Relaxed crystal structures

CaAg2GeS4 (I222), relaxed in r2SCAN:
{"group": "I222", "cell": {"a": 6.843, "b": 7.145, "c": 7.162}, "sites": [["Ag", "4g", 0, 0.2913, 0], ["Ca", "2b", 0.5, 0, 0], ["Ge", "2c", 0, 0, 0.5], ["S", "8k", 0.1866, 0.1817, 0.3224]]}

Ag2GeS3 (Cmc21), relaxed in r2SCAN:
{"group": "Cmc2_1", "cell": {"a": 11.814, "b": 7.043, "c": 6.449}, "sites": [["Ag", "8b", 0.1548, 0.354, 0], ["Ge", "4a", 0, 0.1586, 0.4716], ["S", "8b", 0.1566, 0.3032, 0.3887], ["S", "4a", 0, 0.1414, 0.8351]]}

GeS (Pnma), relaxed in r2SCAN:
{"group": "Pnma", "cell": {"a": 10.832, "b": 3.589, "c": 4.55}, "sites": [["Ge", "4c", 0.1283, 0.25, 0.1361], ["S", "4c", 0.8446, 0.25, 0.513]]}

GeS2 (I-42d), relaxed in r2SCAN:
{"group": "I-42d", "cell": {"a": 5.676, "c": 9.021}, "sites": [["Ge", "4a", 0, 0, 0], ["S", "8d", 0.2282, 0.25, 0.125]]}

CaAg2GeS4 (Pmn21), relaxed in r2SCAN:
{"group": "Pmn2_1", "cell": {"a": 8.554, "b": 6.862, "c": 6.552}, "sites": [["Ag", "4b", 0.2557, 0.3062, 0], ["Ca", "2a", 0, 0.8258, 0.9731], ["Ge", "2a", 0, 0.1864, 0.4963], ["S", "4b", 0.2126, 0.3355, 0.3819], ["S", "2a", 0, 0.2013, 0.8354], ["S", "2a", 0, 0.876, 0.3948]]}

Ag2GeS3 (Cc), relaxed in r2SCAN:
{"group": "Cc", "cell": {"a": 6.743, "b": 12.371, "c": 6.635, "beta": 105.42}, "sites": [["Ag", "4a", 0.99, 0.4029, 0], ["Ag", "4a", 0.9698, 0.7587, -0.0115], ["Ge", "4a", 0.0145, 0.0803, 0.0185], ["S", "4a", 0.3488, 0.0811, 0.1], ["S", "4a", 0.8648, 0.2246, 0.0968], ["S", "4a", 0.8839, 0.9332, 0.1557]]}

Ag2GeS3 (Cc), relaxed in r2SCAN:
{"group": "Cc", "cell": {"a": 6.511, "b": 12.434, "c": 6.473, "beta": 94.32}, "sites": [["Ag", "4a", 0.8802, 0.3727, -0.139], ["Ag", "4a", 0.9901, 0.7609, 0.0001], ["Ge", "4a", -0.0145, 0.075, -0.0256], ["S", "4a", 0.3209, 0.0686, -0.0083], ["S", "4a", 0.8702, 0.2244, 0.1065], ["S", "4a", 0.837, 0.9354, 0.1433]]}

Ag2GeS3 (Cmc21), relaxed in HSE06:
{"group": "Cmc2_1", "cell": {"a": 11.952, "b": 7.067, "c": 6.448}, "sites": [["Ag", "8b", 0.1565, 0.3517, 0], ["Ge", "4a", 0, 0.1588, 0.4721], ["S", "8b", 0.1545, 0.3031, 0.391], ["S", "4a", 0, 0.1393, 0.8348]]}

Ag2GeS3 (Cc), relaxed in HSE06:
{"group": "Cc", "cell": {"a": 6.725, "b": 12.436, "c": 6.526, "beta": 96.25}, "sites": [["Ag", "4a", 0.8802, 0.378, -0.139], ["Ag", "4a", 0.9929, 0.7577, -0.0249], ["Ge", "4a", -0.0105, 0.0753, -0.0404], ["S", "4a", 0.3152, 0.0715, -0.0109], ["S", "4a", 0.8664, 0.2218, 0.0852], ["S", "4a", 0.8525, 0.9345, 0.1238]]}
